Relaxed surfaces of NbV3O10 (P21)

Miller indices refer to the conventional cell with roughly a = 5.4 Å, b = 6.8 Å, c = 11.7 Å, beta = 90.5°. A slab's termination, or an adsorbate's site, needn't be the most stable one. Unless it was free, the lattice is the bulk crystal's, which may come from another functional.

A (001) slab (2 Nb, 20 O and 6 V atoms), relaxed in r2SCAN with the first 12 atoms held:
28
Lattice="5.4246 0 0 0 6.7841 0 0 0 26.6036" pbc="T T F"
V 1.536 1.195 11.573
O 3.036 1.853 11.86
O 0.334 2.365 12.038
O 1.319 6.59 12.486
Nb 4.277 3.392 12.664
O 2.492 4.343 13.264
O 5.296 4.696 13.43
V 1.505 5.417 14.026
O 4.047 2.33 14.308
O 2.768 6.611 14.652
O 0.076 0.104 14.921
V 4.071 0.835 15.17
O 1.111 0.045 7.014
O 3.369 5.498 8.424
Nb 1.605 6.212 8.512
O 3.988 2.799 8.669
O 0.573 4.681 8.971
V 4.307 4.238 9.234
O 1.39 0.78 9.884
O 3.973 4.272 10.956
O 1.36 4.596 15.598
O 3.909 1.229 16.882
V 1.03 4.451 17.328
O 4.789 3.905 17.567
V 3.733 2.571 18.035
O 2.089 3.225 18.018
O 1.272 5.848 18.006
O 4.096 2.058 19.469

A (110) slab (6 Nb, 60 O and 18 V atoms), relaxed in r2SCAN with the first 34 atoms held:
84
Lattice="8.6862 0 0 0.059 11.657 0 0 0 29.0058" pbc="T T F"
O 4.748 1.251 11.627
O 8.733 10.004 11.686
O 0.881 2.904 12.397
O 5.659 8.777 12.457
O 6.675 4.126 12.855
O 1.462 7.202 13.143
V 4.426 0.991 13.198
V 8.707 10.511 13.337
O 0.365 0.567 13.425
O 2.825 1.507 13.589
O 4.65 10.933 13.563
V 1.104 2.132 13.835
O 7.243 10.258 13.995
O 5.578 1.848 14.156
V 5.202 9.362 14.186
O 1.203 9.643 14.245
O 3.746 8.598 14.282
O 8.207 2.722 14.664
Nb 6.551 3.489 14.65
O 1.904 3.666 14.722
O 4.574 4.293 14.663
O 6.234 7.818 14.764
Nb 1.889 7.994 15.078
V 3.124 4.575 15.425
O 7.033 5.21 15.435
O 2.75 6.266 15.366
O 0.162 7.365 15.59
V 7.183 6.899 15.795
O 1.36 1.224 15.863
O 5.345 9.977 15.923
O 6.18 2.877 16.634
O 2.272 8.75 16.693
O 3.287 4.099 17.092
O 6.76 7.175 17.379
O 7.829 1.168 7.281
O 3.457 10.15 7.34
O 4.292 2.605 8.086
V 7.757 0.972 8.839
V 3.307 10.329 8.894
O 3.62 0.357 9.327
O 8.108 10.891 9.255
O 6.176 1.326 9.41
O 1.696 9.829 9.358
V 4.44 1.949 9.498
O 0.288 2.022 9.619
O 4.56 9.273 9.676
O 7.223 8.554 9.967
V 8.672 9.45 10.041
O 2.818 2.799 10.248
O 5.344 3.585 10.44
O 7.978 4.327 10.382
O 0.929 7.784 10.524
Nb 1.17 3.428 10.584
O 6.018 6.223 10.897
Nb 5.374 8.042 10.85
O 1.733 5.226 11.044
V 6.484 4.541 11.14
O 3.578 7.346 11.281
V 1.916 6.905 11.543
V 1.068 0.987 17.483
V 5.414 10.495 17.642
O 8.163 1.403 17.836
O 5.763 0.557 17.924
V 6.373 2.225 18.142
O 1.426 10.973 18.119
V 1.857 9.283 18.345
O 3.936 10.24 18.251
O 2.179 1.97 18.355
O 0.388 8.585 18.467
O 6.533 9.578 18.496
Nb 3.157 3.621 18.9
O 4.786 2.726 19.064
O 7.286 3.379 19.094
O 3.65 5.368 19.508
Nb 7.28 7.92 19.513
O 2.746 8.282 19.482
O 8.078 6.118 19.628
O 1.417 4.015 19.731
V 8.419 4.45 20.042
O 5.468 7.442 20.029
V 3.806 7.006 20.216
O 7.862 8.702 20.906
O 8.105 4.222 21.563
O 3.474 6.904 21.745

A (100) slab (4 Nb, 40 O and 12 V atoms), relaxed in r2SCAN with the first 22 atoms held:
56
Lattice="6.7841 0 0 0 11.6571 0 0 0 25.9487" pbc="T T F"
V 2.025 2.181 11.393
V 4.587 4.634 11.381
O 1.199 0.613 11.53
O 3.198 3.72 11.591
O 4.251 6.324 11.574
O 2.33 9.693 11.675
V 0.835 10.555 11.707
Nb 3.392 8.047 11.892
O 5.757 4.159 12.58
O 3.496 1.275 12.814
O 4.696 8.805 12.917
O 1.304 2.764 13.031
O 0.104 10.295 13.134
O 2.365 7.41 13.369
Nb 0 3.522 14.057
V 4.227 1.014 14.242
O 5.722 1.876 14.273
O 0.859 5.245 14.374
O 6.59 7.849 14.357
O 4.591 10.956 14.419
V 1.195 6.935 14.567
V 5.417 9.388 14.556
O 6.641 3.522 7.136
O 3.626 1.552 7.617
O 2.332 7.346 7.969
O 6.54 8.299 8.52
O 4.755 10.841 8.57
Nb 6.621 3.697 8.817
V 4.318 0.987 8.911
O 0.669 5.44 9
V 1.176 7.135 9.018
O 5.758 1.864 9.183
V 5.466 9.423 9.264
O 5.026 4.424 9.758
O 4.319 8.6 10.128
O 3.24 1.423 10.27
O 1.104 2.951 10.258
O 6.515 10.132 10.439
O 1.842 7.438 10.566
O 5.234 4.131 15.383
O 3.123 1.438 15.509
O 4.496 8.618 15.69
O 6.632 10.146 15.679
O 0.927 2.969 15.82
O 1.634 7.145 16.191
V 2.074 2.146 16.685
O 2.366 9.705 16.766
V 4.568 4.435 16.931
O 4.061 6.129 16.949
V 0.925 10.582 17.037
Nb 3.228 7.872 17.131
O 1.363 0.728 17.379
O 3.148 3.27 17.429
O 5.724 4.223 17.98
O 0.234 10.017 18.331
O 3.249 8.047 18.813

A (012) slab (6 Nb, 60 O and 18 V atoms), relaxed in r2SCAN with the first 36 atoms held:
84
Lattice="5.4246 0 0 0.0945 17.8879 0 0 0 29.1542" pbc="T T F"
O 4.141 13.317 11.706
O 1.357 2.343 11.811
O 4.011 5.126 12.161
O 2.587 15.525 12.225
O 1.283 8.228 12.424
O 5.39 15.684 12.582
O 3.975 10.781 12.922
O 1.414 17.736 13.1
V 1.536 1.496 13.313
V 1.599 15.842 13.504
V 3.794 5.585 13.759
O 3.036 1.809 13.959
O 2.294 6.271 13.97
O 4.996 6.776 14.168
O 1.45 14.194 14.154
O 0.334 2.081 14.428
Nb 1.053 7.962 14.363
O 2.838 9.074 14.528
O 5.459 9.451 14.632
V 3.825 10.386 14.65
O 3.973 4.228 14.822
O 2.863 16.34 14.757
O 5.254 12.085 14.929
O 2.562 11.699 14.953
O 0.171 16.375 15.141
V 1.259 12.802 15.217
Nb 4.277 2.452 15.572
V 4.166 16.767 15.807
O 4.047 0.575 16.127
O 1.357 7.489 16.232
O 2.492 2.783 16.646
O 4.011 10.272 16.582
O 1.283 13.374 16.845
O 5.296 2.942 17.003
O 3.975 15.926 17.343
O 1.319 4.994 17.521
O 1.469 14.556 7.499
O 4.14 0.043 7.849
O 2.961 10.157 7.756
O 1.79 12.233 8.982
V 1.739 14.039 8.96
O 0.54 1.707 9.142
V 2.488 10.637 9.173
V 4.497 0.568 9.281
O 3.149 14.807 9.572
O 2.886 4.402 9.732
O 3.178 1.699 9.807
O 1.457 9.257 9.843
O 0.418 14.612 10.019
Nb 1.723 2.808 10.054
O 3.957 10.851 10.117
O 0.086 4.248 10.153
O 5.159 6.84 10.282
V 4.265 5.307 10.436
O 4.616 17.147 10.368
O 2.523 6.838 10.501
V 1.246 7.799 10.75
Nb 4.428 15.171 11.083
O 0.787 11.559 11.582
V 4.623 11.666 11.57
V 0.955 6.599 17.724
V 1.588 3.056 18.073
O 4.775 6.79 18.063
V 4.12 10.656 18.251
O 1.375 1.215 18.482
O 0.134 11.57 18.62
Nb 1.366 13.103 18.694
O 2.779 11.589 18.751
V 4.012 15.658 19.047
O 2.906 3.406 19.105
O 1.843 7.246 19.097
O 4.19 9.202 19.088
O 2.924 14.253 19.168
O 0.103 14.232 19.302
O 5.404 16.733 19.448
O 0.35 3.482 19.476
O 2.868 16.795 19.623
V 1.356 17.85 19.671
Nb 3.578 7.418 19.891
V 4.287 3.922 20.19
O 4.15 5.674 20.433
O 1.17 0.596 21.099
O 3.332 8.116 21.42
O 4.136 3.147 21.554
